Relaxed structures from a DFT study of these cases:
- Hf(NO3)4 adsorbed on a full inhibitor layer of acetic acid (bound by AcOH → C2H3O2* + ½ H2; 6.7 per nm²) on bare Cu(111)
- the reaction Hf(NO3)4 → HfN4O12* (with its ring open) at a full inhibitor layer of acetic acid (bound by AcOH → C2H3O2* + ½ H2; 6.7 per nm²) on bare Cu(111)
- Hf(NO3)4 adsorbed on a full inhibitor layer of acetic acid (bound by AcOH → C2H3O2* + ½ H2; 6.7 per nm²), less one molecule per cell, on bare Cu(111)
- the reaction Hf(NO3)4 → HfN4O12* (with its ring open) at a full inhibitor layer of acetic acid (bound by AcOH → C2H3O2* + ½ H2; 6.7 per nm²), less one molecule per cell, on bare Cu(111)
- the reaction [C2H3O2]* + Hf(NO3)4 → NO3* + [C2H3O2]Hf(NO3)3* at a full inhibitor layer of acetic acid (bound by AcOH → C2H3O2* + ½ H2; 6.7 per nm²), less one molecule per cell, on bare Cu(111)

They can include metastable forms and reference structures, such as a clean host or a free molecule. Learned potentials proposed many of the starting structures, and made any amorphous part.

A slab (C20Cu108H30HfN4O32), relaxed in r2SCAN+rVV10 with the first 54 atoms held:
195
Lattice="13.0813 0 0 -6.5407 11.3288 0 0 0 30" pbc="T T F"
Cu 2.907 0 6
Cu 7.267 0 6
Cu 11.628 0 6
Cu 0.727 1.259 6
Cu 5.087 1.259 6
Cu 9.448 1.259 6
Cu -1.454 2.518 6
Cu 2.907 2.518 6
Cu 7.267 2.518 6
Cu 0.727 3.776 6
Cu 5.087 3.776 6
Cu 9.448 3.776 6
Cu -1.454 5.035 6
Cu 2.907 5.035 6
Cu 7.267 5.035 6
Cu -3.634 6.294 6
Cu 0.727 6.294 6
Cu 5.087 6.294 6
Cu -1.454 7.553 6
Cu 2.907 7.553 6
Cu 7.267 7.553 6
Cu -3.634 8.811 6
Cu 0.727 8.811 6
Cu 5.087 8.811 6
Cu -5.814 10.07 6
Cu -1.453 10.07 6
Cu 2.907 10.07 6
Cu 1.454 0 8.056
Cu 5.814 0 8.056
Cu 10.174 0 8.056
Cu -0.727 1.259 8.056
Cu 3.634 1.259 8.056
Cu 7.994 1.259 8.056
Cu 1.454 2.518 8.056
Cu 5.814 2.518 8.056
Cu 10.174 2.518 8.056
Cu -0.727 3.776 8.056
Cu 3.634 3.776 8.056
Cu 7.994 3.776 8.056
Cu -2.907 5.035 8.056
Cu 1.454 5.035 8.056
Cu 5.814 5.035 8.056
Cu -0.727 6.294 8.056
Cu 3.634 6.294 8.056
Cu 7.994 6.294 8.056
Cu -2.907 7.553 8.056
Cu 1.454 7.553 8.056
Cu 5.814 7.553 8.056
Cu -5.087 8.811 8.056
Cu -0.727 8.811 8.056
Cu 3.634 8.811 8.056
Cu -2.907 10.07 8.056
Cu 1.454 10.07 8.056
Cu 5.814 10.07 8.056
Cu 2.177 1.245 10.138
Cu 6.5 1.232 10.119
Cu 10.889 1.239 10.092
Cu 0.013 2.501 10.105
Cu 8.705 2.484 10.098
Cu 2.159 3.737 10.083
Cu 6.549 3.755 10.128
Cu 10.881 3.768 10.077
Cu -0.033 5.025 10.109
Cu 4.36 5.007 10.084
Cu 8.721 5.028 10.122
Cu 2.155 6.245 10.098
Cu -2.2 6.302 10.084
Cu 6.542 6.278 10.118
Cu 0.01 7.55 10.096
Cu 4.36 7.535 10.12
Cu 8.687 7.543 10.088
Cu -2.197 8.798 10.095
Cu 2.189 8.775 10.07
Cu 6.524 8.809 10.147
Cu -4.405 10.055 10.145
Cu -0.005 10.054 10.093
Cu 4.37 10.069 10.121
Cu -2.214 11.316 10.127
Cu 2.165 11.303 10.081
Cu 13.067 0.002 10.182
Cu 4.359 2.49 10.171
Cu 11.615 2.527 12.022
Cu 9.437 1.193 12.111
Cu 9.403 3.698 12.112
Cu 0.672 3.829 12.126
Cu -1.57 5.032 12.096
Cu 2.919 4.965 12.06
Cu 5.065 6.287 12.112
Cu 9.426 6.32 12.118
Cu 2.88 7.447 12.087
Cu 7.211 7.537 12.148
Cu -1.399 7.557 12.094
Cu -3.649 8.791 12.099
Cu 0.777 8.832 12.11
Cu -1.446 10.039 12.073
Cu 2.89 10.026 12.072
Cu 0.717 11.298 12.107
Cu 11.561 0.038 12.227
Cu 0.747 1.292 12.203
Cu 2.907 2.511 12.175
Cu 7.243 2.465 12.153
Cu 5.153 3.724 12.158
Cu 7.321 5.001 12.169
Cu 0.69 6.284 12.158
Cu 4.997 8.789 12.167
Cu -3.674 11.28 12.158
Cu 5.056 1.221 12.269
Cu 7.161 10.065 12.255
O 5.45 5.133 13.721
O 7.946 1.064 13.8
O 3.005 3.849 13.843
O -1.236 2.679 13.904
O -0.506 7.031 13.892
O -3.505 7.824 13.852
O -1.941 5.334 14.03
O 2.445 7.091 13.993
O 1.457 9.093 13.997
O -1.278 9.955 13.97
O 1.212 1.449 14.137
O 0.854 4.389 14.066
O 7.375 7.623 14.129
O 4.741 8.996 14.11
O -3.896 11.064 14.095
O 11.092 0.598 14.155
O 5.128 0.852 14.23
O 9.314 3.353 14.17
O 6.654 10.153 14.199
O 8.185 5.19 14.324
C 11.518 1.7 14.619
C 1.966 4.104 14.556
C -1.22 6.209 14.561
C 8.527 7.792 14.587
C 1.922 8.079 14.59
C 1.928 0.572 14.705
C 5.648 9.624 14.736
C -1.333 11.004 14.676
N 8.763 4.232 14.841
C 5.478 5.116 14.997
C 7.96 1.053 15.076
H 4.118 6.721 15.205
H 2.677 10.652 15.15
O 5.971 4.131 15.599
O 7.331 1.916 15.74
C 4.965 6.293 15.731
H 5.778 7.019 15.688
C 8.715 0.007 15.819
C 2.152 4.068 16.036
C 11.612 1.933 16.094
O 8.809 4.139 16.117
C -1.175 6.303 16.052
C -4.339 7.919 16.059
C 1.898 8.043 16.089
C 1.965 0.555 16.204
C 5.496 9.728 16.229
C -1.293 10.751 16.158
H -0.582 2.532 16.291
H 2.718 3.179 16.301
H 2.751 4.93 16.336
H -3.543 8.637 16.25
H -0.728 9.841 16.347
H 10.747 2.525 16.399
H -0.176 6.01 16.38
H 9.065 6.944 16.432
H 1.92 7.018 16.448
H -1.337 7.335 16.362
H 9.432 0.514 16.463
H 2.895 1.022 16.539
H -1.908 5.641 16.507
H 1.026 8.563 16.476
H 2.793 8.55 16.458
H 4.528 10.171 16.457
H -2.315 10.577 16.495
H 1.478 10.806 16.47
H 1.128 1.102 16.63
H 1.201 4.086 16.563
H 7.83 8.19 16.582
H -4.574 10.855 16.56
H 5.643 0.261 16.719
H 11.63 1.015 16.673
H 5.509 8.736 16.68
H 6.286 10.331 16.666
H 4.755 6.058 16.771
O 4.997 2.331 17.244
Hf 7.046 3.366 17.243
O 7.052 5.634 17.547
O 8.929 2.224 17.926
N 4.545 3.027 18.216
O 5.373 3.924 18.616
N 7.754 5.586 18.615
N 8.285 1.446 18.703
O 7.022 1.709 18.734
O 3.456 2.875 18.693
O 8.059 4.383 18.951
O 8.105 6.554 19.224
O 8.782 0.547 19.316

A slab (C18Cu108H27HfN4O30), relaxed in r2SCAN+rVV10 with the first 54 atoms held:
188
Lattice="13.0813 0 0 -6.5407 11.3288 0 0 0 30" pbc="T T F"
Cu 2.907 0 6
Cu 7.267 0 6
Cu 11.628 0 6
Cu 0.727 1.259 6
Cu 5.087 1.259 6
Cu 9.448 1.259 6
Cu -1.454 2.518 6
Cu 2.907 2.518 6
Cu 7.267 2.518 6
Cu 0.727 3.776 6
Cu 5.087 3.776 6
Cu 9.448 3.776 6
Cu -1.454 5.035 6
Cu 2.907 5.035 6
Cu 7.267 5.035 6
Cu -3.634 6.294 6
Cu 0.727 6.294 6
Cu 5.087 6.294 6
Cu -1.454 7.553 6
Cu 2.907 7.553 6
Cu 7.267 7.553 6
Cu -3.634 8.811 6
Cu 0.727 8.811 6
Cu 5.087 8.811 6
Cu -5.814 10.07 6
Cu -1.453 10.07 6
Cu 2.907 10.07 6
Cu 1.454 0 8.056
Cu 5.814 0 8.056
Cu 10.174 0 8.056
Cu -0.727 1.259 8.056
Cu 3.634 1.259 8.056
Cu 7.994 1.259 8.056
Cu 1.454 2.518 8.056
Cu 5.814 2.518 8.056
Cu 10.174 2.518 8.056
Cu -0.727 3.776 8.056
Cu 3.634 3.776 8.056
Cu 7.994 3.776 8.056
Cu -2.907 5.035 8.056
Cu 1.454 5.035 8.056
Cu 5.814 5.035 8.056
Cu -0.727 6.294 8.056
Cu 3.634 6.294 8.056
Cu 7.994 6.294 8.056
Cu -2.907 7.553 8.056
Cu 1.454 7.553 8.056
Cu 5.814 7.553 8.056
Cu -5.087 8.811 8.056
Cu -0.727 8.811 8.056
Cu 3.634 8.811 8.056
Cu -2.907 10.07 8.056
Cu 1.454 10.07 8.056
Cu 5.814 10.07 8.056
Cu 6.507 1.237 10.055
Cu 10.886 1.239 10.097
Cu 0.01 2.494 10.14
Cu 4.339 2.499 10.15
Cu 8.733 2.496 10.081
Cu 2.153 3.736 10.09
Cu 6.525 3.756 10.058
Cu 10.884 3.772 10.133
Cu -0.026 5.007 10.131
Cu 4.364 5.024 10.086
Cu 8.704 5.002 10.115
Cu -2.2 6.276 10.112
Cu 2.148 6.279 10.093
Cu 6.532 6.282 10.111
Cu 0 7.546 10.083
Cu 4.356 7.534 10.138
Cu 8.717 7.553 10.094
Cu -2.191 8.808 10.129
Cu 2.187 8.782 10.081
Cu 6.537 8.794 10.14
Cu -0.02 10.048 10.077
Cu 4.347 10.044 10.09
Cu -6.518 11.304 10.134
Cu -2.206 11.315 10.136
Cu 2.181 11.313 10.087
Cu 2.174 1.249 10.159
Cu -4.373 10.05 10.173
Cu 7.258 0.018 12.035
Cu 7.266 2.467 12.002
Cu 2.903 5.019 12.014
Cu 11.613 2.48 12.101
Cu 5.093 3.769 12.12
Cu 7.24 4.952 12.101
Cu 0.702 6.277 12.131
Cu 9.407 6.251 12.098
Cu -1.433 7.54 12.08
Cu 2.88 7.471 12.143
Cu 7.264 7.512 12.128
Cu 0.748 8.836 12.077
Cu 5.049 8.818 12.143
Cu 2.895 10.051 12.105
Cu 5.065 11.32 12.074
Cu 0.686 1.234 12.223
Cu 9.452 1.212 12.165
Cu 5.116 1.262 12.168
Cu 2.911 2.541 12.204
Cu 9.419 3.711 12.187
Cu 0.694 3.767 12.184
Cu -1.533 4.983 12.199
Cu 5.064 6.302 12.176
Cu -3.578 8.782 12.186
Cu 7.252 10.006 12.237
Cu -1.416 10.064 12.158
Cu -3.637 11.325 12.176
O 6.203 4.206 13.821
O 8.234 6.715 13.834
O -0.303 7.092 13.781
O 1.788 9.54 13.785
O 4.847 9.342 14.049
O 2.833 0.107 14.113
O 5.579 1.119 14.078
O 8.938 1.272 14.072
O 3.087 3.23 14.094
O 9.07 3.516 14.119
O 1.122 4.315 14.054
O 2.621 7.495 14.131
O -1.086 10.203 14.084
O 0.86 1.172 14.185
O -1.681 5.377 14.176
O 5.202 6.173 14.177
O -3.405 8.393 14.157
O 7.058 9.625 14.215
C 2.204 3.976 14.616
C 5.764 5.136 14.592
C -0.992 6.34 14.571
C -4.169 7.507 14.591
C 2.186 8.586 14.553
C 1.858 0.615 14.725
C 8.857 2.394 14.655
C 5.909 9.501 14.719
C -1.017 11.323 14.659
O 11.648 2.412 14.923
H 2.988 5.523 15.785
C 2.494 4.562 15.967
C -0.946 6.718 16.016
C 2.081 8.846 16.022
H 7.345 2.302 16.107
C 8.434 2.38 16.095
N -1.208 2.609 16.066
C 5.968 4.929 16.06
C 8.757 7.301 16.067
H -1.199 7.777 16.097
C 1.91 0.586 16.226
C 5.756 9.558 16.214
H 2.598 9.78 16.247
C -0.952 11.326 16.16
H 5.579 3.95 16.341
H 7.04 4.921 16.259
H 9.107 6.299 16.324
H 7.698 7.349 16.319
H 1.028 8.984 16.272
H 0.076 6.592 16.377
O -0.587 3.646 16.533
H 3.163 3.924 16.541
H 1.575 4.749 16.514
H 5.162 8.707 16.548
H 5.203 10.466 16.469
H 0.092 11.208 16.46
H 0.905 0.64 16.641
H 5.224 0.945 16.552
H 2.476 1.454 16.57
H 8.848 1.516 16.612
H 8.72 3.31 16.582
H 5.486 5.712 16.64
H -1.619 6.11 16.611
H -3.768 8.047 16.628
H 2.498 8.027 16.603
H -1.525 10.495 16.568
H -4.122 11.016 16.568
H 6.721 9.572 16.714
O 11.503 1.804 17.03
O 10.349 4.397 18.337
Hf -0.945 3.163 18.617
O 1.12 2.453 18.708
O 0.065 5.094 18.71
N 9.584 3.625 19.056
O 8.427 3.83 19.241
N 0.823 1.375 19.371
O 10.231 2.608 19.527
O -0.443 1.302 19.635
O 1.619 0.551 19.689
N 0.015 5.178 20.006
O -0.587 4.157 20.534
O 0.465 6.084 20.628

A slab (C18Cu108H27HfN4O30), relaxed in r2SCAN+rVV10 with the first 54 atoms held:
188
Lattice="13.0813 0 0 -6.5407 11.3288 0 0 0 30" pbc="T T F"
Cu 2.907 0 6
Cu 7.267 0 6
Cu 11.628 0 6
Cu 0.727 1.259 6
Cu 5.087 1.259 6
Cu 9.448 1.259 6
Cu -1.454 2.518 6
Cu 2.907 2.518 6
Cu 7.267 2.518 6
Cu 0.727 3.776 6
Cu 5.087 3.776 6
Cu 9.448 3.776 6
Cu -1.454 5.035 6
Cu 2.907 5.035 6
Cu 7.267 5.035 6
Cu -3.634 6.294 6
Cu 0.727 6.294 6
Cu 5.087 6.294 6
Cu -1.454 7.553 6
Cu 2.907 7.553 6
Cu 7.267 7.553 6
Cu -3.634 8.811 6
Cu 0.727 8.811 6
Cu 5.087 8.811 6
Cu -5.814 10.07 6
Cu -1.453 10.07 6
Cu 2.907 10.07 6
Cu 1.454 0 8.056
Cu 5.814 0 8.056
Cu 10.174 0 8.056
Cu -0.727 1.259 8.056
Cu 3.634 1.259 8.056
Cu 7.994 1.259 8.056
Cu 1.454 2.518 8.056
Cu 5.814 2.518 8.056
Cu 10.174 2.518 8.056
Cu -0.727 3.776 8.056
Cu 3.634 3.776 8.056
Cu 7.994 3.776 8.056
Cu -2.907 5.035 8.056
Cu 1.454 5.035 8.056
Cu 5.814 5.035 8.056
Cu -0.727 6.294 8.056
Cu 3.634 6.294 8.056
Cu 7.994 6.294 8.056
Cu -2.907 7.553 8.056
Cu 1.454 7.553 8.056
Cu 5.814 7.553 8.056
Cu -5.087 8.811 8.056
Cu -0.727 8.811 8.056
Cu 3.634 8.811 8.056
Cu -2.907 10.07 8.056
Cu 1.454 10.07 8.056
Cu 5.814 10.07 8.056
Cu 6.507 1.236 10.06
Cu 10.899 1.222 10.136
Cu 0.009 2.498 10.145
Cu 8.738 2.497 10.076
Cu 2.155 3.741 10.095
Cu 6.528 3.755 10.058
Cu 10.887 3.77 10.134
Cu -0.025 5.012 10.134
Cu 4.362 5.015 10.086
Cu 8.705 5.005 10.115
Cu -2.199 6.276 10.112
Cu 2.146 6.288 10.11
Cu 6.531 6.277 10.106
Cu -0.001 7.547 10.08
Cu 4.344 7.513 10.105
Cu -4.357 7.553 10.093
Cu -2.193 8.812 10.132
Cu 2.19 8.783 10.078
Cu 6.56 8.795 10.097
Cu -0.022 10.05 10.077
Cu 4.353 10.063 10.089
Cu -2.208 11.317 10.138
Cu 2.179 11.314 10.085
Cu 2.168 1.252 10.16
Cu 4.336 2.495 10.152
Cu -4.375 10.059 10.167
Cu 6.542 11.316 10.161
Cu 7.256 0.013 12.042
Cu 7.262 2.468 12.002
Cu 2.905 5.036 12.023
Cu 5.08 8.768 12.027
Cu 9.432 1.227 12.146
Cu 11.615 2.49 12.11
Cu 5.092 3.768 12.116
Cu 7.239 4.954 12.1
Cu 0.719 6.296 12.143
Cu 9.414 6.261 12.1
Cu -1.427 7.546 12.082
Cu 7.258 7.508 12.114
Cu 0.749 8.829 12.065
Cu 2.915 10.034 12.089
Cu 2.893 0.001 12.171
Cu 0.694 1.253 12.228
Cu 5.113 1.259 12.174
Cu 2.913 2.551 12.213
Cu 9.419 3.722 12.18
Cu 0.699 3.781 12.182
Cu -1.524 4.998 12.193
Cu 5.064 6.298 12.178
Cu 2.918 7.504 12.183
Cu -3.585 8.788 12.189
Cu 7.242 10.001 12.205
Cu -1.419 10.062 12.162
Cu 5.055 11.291 12.204
O 6.196 4.194 13.819
O 8.217 6.71 13.814
O -0.254 7.09 13.815
O 1.751 9.63 13.751
O 8.865 1.308 14.032
O 2.795 0.066 14.108
O 5.524 1.113 14.095
O 3.07 3.224 14.111
O 9.058 3.546 14.115
O 1.102 4.3 14.059
O 6.808 9.576 14.12
O -1.119 10.196 14.093
O 4.853 10.68 14.095
O 0.844 1.167 14.199
O -1.693 5.413 14.158
O 5.19 6.157 14.185
O 2.773 7.696 14.199
O -3.508 8.45 14.173
C 8.827 2.42 14.636
C 2.186 3.973 14.624
C 5.75 5.116 14.595
C -0.992 6.358 14.577
C -4.243 7.532 14.589
C 2.181 8.732 14.567
C 1.824 0.571 14.727
C 5.739 9.983 14.666
C -1.077 11.315 14.672
O 11.618 2.512 14.826
H 3.014 5.52 15.768
N -1.181 2.619 15.968
C 2.477 4.585 15.964
C -1.008 6.735 16.024
H 4.993 8.57 16.033
C 1.921 8.995 16.016
H 7.359 2.274 16.136
C 8.445 2.382 16.088
C 5.937 4.892 16.062
C 8.65 7.32 16.058
H -1.308 7.783 16.094
C 5.478 9.55 16.082
C 1.854 0.47 16.226
H 0.841 9.037 16.159
C -1.058 11.316 16.175
H 5.531 3.914 16.324
H 7.007 4.866 16.272
H 8.994 6.316 16.317
H 7.583 7.367 16.279
H 2.323 9.977 16.27
H 0.002 6.65 16.426
O -0.578 3.647 16.49
H 1.555 4.824 16.487
H -4.175 10.887 16.531
H -0.018 11.297 16.511
H 0.842 0.496 16.628
H 5.017 0.893 16.561
H 2.413 1.324 16.615
H 8.896 1.516 16.573
H 8.73 3.306 16.586
H 3.107 3.936 16.568
H 5.46 5.673 16.649
H -1.682 6.102 16.593
H -3.892 8.064 16.638
H 2.354 8.224 16.65
H 6.411 9.442 16.631
H 4.815 10.251 16.583
H -1.563 10.432 16.561
O 11.618 1.726 16.88
O 10.338 4.041 18.443
Hf -0.818 3 18.536
O 1.331 2.598 18.59
O -0.061 5.043 18.74
N 9.699 3.123 19.109
N 1.199 1.444 19.176
O 8.536 3.172 19.347
O -0.047 1.154 19.394
O 2.11 0.738 19.463
O 10.475 2.152 19.466
N -0.095 5.035 20.038
O -0.547 3.914 20.507
O 0.248 5.949 20.714

A slab (C18Cu108H27O18), relaxed in r2SCAN+rVV10 with the first 54 atoms held:
171
Lattice="13.0813 0 0 -6.5407 11.3288 0 0 0 25" pbc="T T F"
Cu 2.907 0 6
Cu 7.267 0 6
Cu 11.628 0 6
Cu 0.727 1.259 6
Cu 5.087 1.259 6
Cu 9.448 1.259 6
Cu -1.454 2.518 6
Cu 2.907 2.518 6
Cu 7.267 2.518 6
Cu 0.727 3.776 6
Cu 5.087 3.776 6
Cu 9.448 3.776 6
Cu -1.454 5.035 6
Cu 2.907 5.035 6
Cu 7.267 5.035 6
Cu -3.634 6.294 6
Cu 0.727 6.294 6
Cu 5.087 6.294 6
Cu -1.454 7.553 6
Cu 2.907 7.553 6
Cu 7.267 7.553 6
Cu -3.634 8.811 6
Cu 0.727 8.811 6
Cu 5.087 8.811 6
Cu -5.814 10.07 6
Cu -1.453 10.07 6
Cu 2.907 10.07 6
Cu 1.454 0 8.056
Cu 5.814 0 8.056
Cu 10.174 0 8.056
Cu -0.727 1.259 8.056
Cu 3.634 1.259 8.056
Cu 7.994 1.259 8.056
Cu 1.454 2.518 8.056
Cu 5.814 2.518 8.056
Cu 10.174 2.518 8.056
Cu -0.727 3.776 8.056
Cu 3.634 3.776 8.056
Cu 7.994 3.776 8.056
Cu -2.907 5.035 8.056
Cu 1.454 5.035 8.056
Cu 5.814 5.035 8.056
Cu -0.727 6.294 8.056
Cu 3.634 6.294 8.056
Cu 7.994 6.294 8.056
Cu -2.907 7.553 8.056
Cu 1.454 7.553 8.056
Cu 5.814 7.553 8.056
Cu -5.087 8.811 8.056
Cu -0.727 8.811 8.056
Cu 3.634 8.811 8.056
Cu -2.907 10.07 8.056
Cu 1.454 10.07 8.056
Cu 5.814 10.07 8.056
Cu 6.507 1.239 10.06
Cu 10.898 1.217 10.131
Cu 0.011 2.501 10.133
Cu 4.335 2.495 10.142
Cu 8.741 2.495 10.088
Cu 2.155 3.743 10.096
Cu 6.531 3.752 10.052
Cu 10.885 3.773 10.122
Cu -0.023 5.013 10.132
Cu 4.362 5.017 10.085
Cu 8.708 5.004 10.113
Cu -2.196 6.28 10.115
Cu 2.148 6.29 10.108
Cu 6.53 6.279 10.107
Cu -0.005 7.549 10.081
Cu 4.344 7.51 10.11
Cu -4.357 7.554 10.093
Cu -2.189 8.81 10.139
Cu 2.19 8.784 10.075
Cu 6.561 8.794 10.096
Cu -0.025 10.053 10.075
Cu 4.353 10.06 10.087
Cu -2.211 11.316 10.146
Cu 2.181 11.319 10.088
Cu 2.169 1.25 10.161
Cu -4.372 10.061 10.171
Cu 6.541 11.313 10.155
Cu 7.258 0.019 12.035
Cu 7.269 2.467 12.014
Cu 2.904 5.04 12.026
Cu 5.078 8.765 12.025
Cu 11.612 2.489 12.08
Cu 5.09 3.769 12.097
Cu 7.245 4.955 12.084
Cu 0.725 6.303 12.132
Cu 9.414 6.26 12.096
Cu -1.424 7.539 12.104
Cu 7.259 7.506 12.118
Cu 0.746 8.832 12.056
Cu 2.912 10.037 12.083
Cu 2.884 0.006 12.199
Cu 9.433 1.227 12.175
Cu 0.681 1.258 12.205
Cu 5.109 1.263 12.167
Cu 2.912 2.556 12.204
Cu 9.423 3.723 12.191
Cu 0.699 3.788 12.188
Cu -1.522 4.993 12.186
Cu 5.064 6.296 12.195
Cu 2.918 7.506 12.193
Cu -3.582 8.79 12.186
Cu 7.247 10 12.199
Cu -1.421 10.067 12.17
Cu 5.056 11.284 12.206
O 1.731 9.644 13.744
O 6.242 4.177 13.78
O 8.233 6.715 13.83
O -0.271 7.078 13.84
O 2.733 0.115 14.147
O 5.508 1.144 14.092
O 9.143 1.31 14.125
O 3.062 3.191 14.119
O 9.195 3.559 14.149
O 1.086 4.259 14.093
O 6.842 9.56 14.118
O -1.142 10.226 14.107
O 4.853 10.601 14.089
O 0.762 1.191 14.168
O -1.624 5.328 14.17
O 5.195 6.104 14.219
O 2.769 7.723 14.22
O -3.488 8.459 14.168
C 5.781 5.064 14.587
C -0.906 6.255 14.595
C -4.205 7.53 14.589
C 2.175 8.763 14.569
C 5.453 0.021 14.673
C 1.746 0.633 14.731
C 9.12 2.431 14.709
C 2.152 3.885 14.657
C 5.752 9.917 14.653
C 5.995 4.779 16.042
H 2.642 5.416 16.019
H 5.062 8.431 15.973
C 1.922 9.058 16.015
C 2.369 4.358 16.071
C -0.774 6.482 16.071
C 8.752 7.291 16.063
C 5.49 9.436 16.055
C 5.498 0.039 16.178
C 1.754 0.601 16.237
C 8.968 2.406 16.208
H 7.071 4.767 16.228
H 0.842 9.061 16.169
H 2.288 10.062 16.233
H 5.617 3.778 16.257
H 9.169 6.307 16.288
H 0.284 6.529 16.331
H 7.694 7.269 16.328
H -1.215 7.453 16.31
H 7.903 2.321 16.439
H 6.543 0.077 16.492
H 0.757 0.776 16.635
H 4.996 0.929 16.554
H 2.419 1.393 16.591
H 9.475 1.536 16.62
H 3.175 3.808 16.551
H 1.446 4.267 16.642
H -1.269 5.694 16.633
H -3.811 8.06 16.631
H 6.42 9.369 16.617
H 4.778 10.083 16.561
H -1.502 10.467 16.582
H -4.385 10.978 16.584
H 9.35 3.324 16.65
H 5.509 5.521 16.671
H 2.396 8.324 16.662

A slab (C18Cu108H27HfN4O30), relaxed in r2SCAN+rVV10 with the first 54 atoms held:
188
Lattice="13.0813 0 0 -6.5407 11.3288 0 0 0 30" pbc="T T F"
Cu 2.907 0 6
Cu 7.267 0 6
Cu 11.628 0 6
Cu 0.727 1.259 6
Cu 5.087 1.259 6
Cu 9.448 1.259 6
Cu -1.454 2.518 6
Cu 2.907 2.518 6
Cu 7.267 2.518 6
Cu 0.727 3.776 6
Cu 5.087 3.776 6
Cu 9.448 3.776 6
Cu -1.454 5.035 6
Cu 2.907 5.035 6
Cu 7.267 5.035 6
Cu -3.634 6.294 6
Cu 0.727 6.294 6
Cu 5.087 6.294 6
Cu -1.454 7.553 6
Cu 2.907 7.553 6
Cu 7.267 7.553 6
Cu -3.634 8.811 6
Cu 0.727 8.811 6
Cu 5.087 8.811 6
Cu -5.814 10.07 6
Cu -1.453 10.07 6
Cu 2.907 10.07 6
Cu 1.454 0 8.056
Cu 5.814 0 8.056
Cu 10.174 0 8.056
Cu -0.727 1.259 8.056
Cu 3.634 1.259 8.056
Cu 7.994 1.259 8.056
Cu 1.454 2.518 8.056
Cu 5.814 2.518 8.056
Cu 10.174 2.518 8.056
Cu -0.727 3.776 8.056
Cu 3.634 3.776 8.056
Cu 7.994 3.776 8.056
Cu -2.907 5.035 8.056
Cu 1.454 5.035 8.056
Cu 5.814 5.035 8.056
Cu -0.727 6.294 8.056
Cu 3.634 6.294 8.056
Cu 7.994 6.294 8.056
Cu -2.907 7.553 8.056
Cu 1.454 7.553 8.056
Cu 5.814 7.553 8.056
Cu -5.087 8.811 8.056
Cu -0.727 8.811 8.056
Cu 3.634 8.811 8.056
Cu -2.907 10.07 8.056
Cu 1.454 10.07 8.056
Cu 5.814 10.07 8.056
Cu 8.708 0.02 10.121
Cu 2.166 1.257 10.148
Cu 0.007 2.497 10.122
Cu 6.536 3.735 10.103
Cu 2.202 3.769 10.139
Cu 10.902 3.769 10.096
Cu 0.012 5.024 10.102
Cu 4.362 5.002 10.112
Cu 8.708 4.985 10.069
Cu -2.203 6.275 10.06
Cu 2.18 6.281 10.139
Cu 6.528 6.27 10.088
Cu -0.006 7.544 10.086
Cu 4.343 7.521 10.087
Cu 8.711 7.562 10.071
Cu -2.194 8.8 10.108
Cu 2.185 8.79 10.077
Cu 6.54 8.792 10.065
Cu -4.365 10.058 10.12
Cu -0.01 10.079 10.074
Cu 4.338 10.084 10.078
Cu -2.199 11.325 10.13
Cu 6.523 11.323 10.127
Cu 10.884 1.243 10.202
Cu 6.52 1.262 10.16
Cu 4.333 2.475 10.167
Cu 8.712 2.477 10.188
Cu 9.405 6.259 12.006
Cu 0.699 8.792 12.042
Cu 5.056 8.803 12.003
Cu 7.254 0.028 12.146
Cu -1.443 2.547 12.132
Cu 5.1 3.735 12.102
Cu 0.734 3.795 12.099
Cu 9.417 3.782 12.132
Cu 7.237 4.982 12.086
Cu -1.457 5.067 12.087
Cu 5.115 6.304 12.121
Cu -1.482 7.507 12.085
Cu 7.241 7.537 12.091
Cu -1.439 10 12.095
Cu 7.253 10.015 12.095
Cu 2.89 10.08 12.074
Cu -3.665 11.293 12.14
Cu 0.67 1.217 12.188
Cu 5.08 1.182 12.239
Cu 2.935 5.066 12.176
Cu 0.758 6.335 12.15
Cu 2.94 7.59 12.179
Cu -3.617 8.768 12.183
Cu 5.05 11.291 12.241
Cu 2.886 2.503 12.251
Cu 7.287 2.509 12.277
Cu 9.441 1.219 12.386
O 1.53 9.794 13.634
O 8.245 6.469 13.663
O -1.63 6.221 13.815
O 6.834 9.157 13.852
N 11.202 3.186 13.964
O 5.183 3.649 13.991
O 0.752 3.877 14.008
O -1.292 9.842 14.016
O 4.885 10.235 13.996
O -3.929 11.103 14.043
O 0.604 0.761 14.098
O 10.037 3.709 14.071
O 3.108 5.433 14.075
O 5.124 6.407 14.064
O 0.528 6.691 14.101
O 2.912 8.14 14.149
O -3.649 8.299 14.138
O 5.226 0.745 14.153
O 2.624 2.665 14.2
O 9.484 1.045 14.256
O 7.199 2.742 14.257
C 8.773 7.311 14.502
C 2.054 8.971 14.492
C 5.765 9.471 14.477
C -0.603 6.43 14.562
C 1.597 0.207 14.652
C 6.087 3.134 14.708
C 1.656 3.305 14.687
C 4.119 5.907 14.654
C -1.391 10.923 14.67
O 11.581 2.567 14.963
H 5.937 7.847 15.787
H 0.486 8.748 15.835
C 5.606 8.878 15.833
C 8.593 7.008 15.945
C 1.535 9.042 15.879
Hf 9.748 1.709 16
C -0.815 6.369 16.04
C 1.585 0.041 16.141
H 7.743 6.352 16.11
C -1.592 10.804 16.148
H 4.65 2.994 16.239
C 5.734 3.015 16.159
C 1.497 3.395 16.175
C 4.098 5.918 16.154
H 4.582 8.949 16.179
H 1.567 10.068 16.233
H -1.301 5.428 16.304
H -3.595 6.481 16.28
H -1.481 7.184 16.333
H -2.257 9.965 16.346
H -4.707 10.337 16.388
H 0.599 2.844 16.461
H 1.341 4.437 16.45
H 3.605 5.026 16.527
H 3.517 6.785 16.47
H -4.569 7.922 16.531
H 2.08 8.383 16.549
H 6.256 9.406 16.531
H 0.633 0.335 16.571
H 4.548 0.397 16.559
H 2.371 0.665 16.562
O 7.833 0.826 16.632
H 6.168 2.115 16.573
O 8.537 3.501 16.55
H 5.098 5.996 16.572
H 0.127 6.464 16.572
H -0.635 10.621 16.634
H 2.358 2.991 16.701
H 6.132 3.866 16.71
O 3.637 10.978 16.846
O 11.64 1.176 17.112
O 10.557 3.559 17.252
N 9.399 4.061 17.334
N 11.241 0.012 17.463
N 7.937 0.95 17.928
O 9.106 4.972 18.063
O 9.003 1.503 18.306
O 5.261 10.664 18.277
O 7.066 0.56 18.659
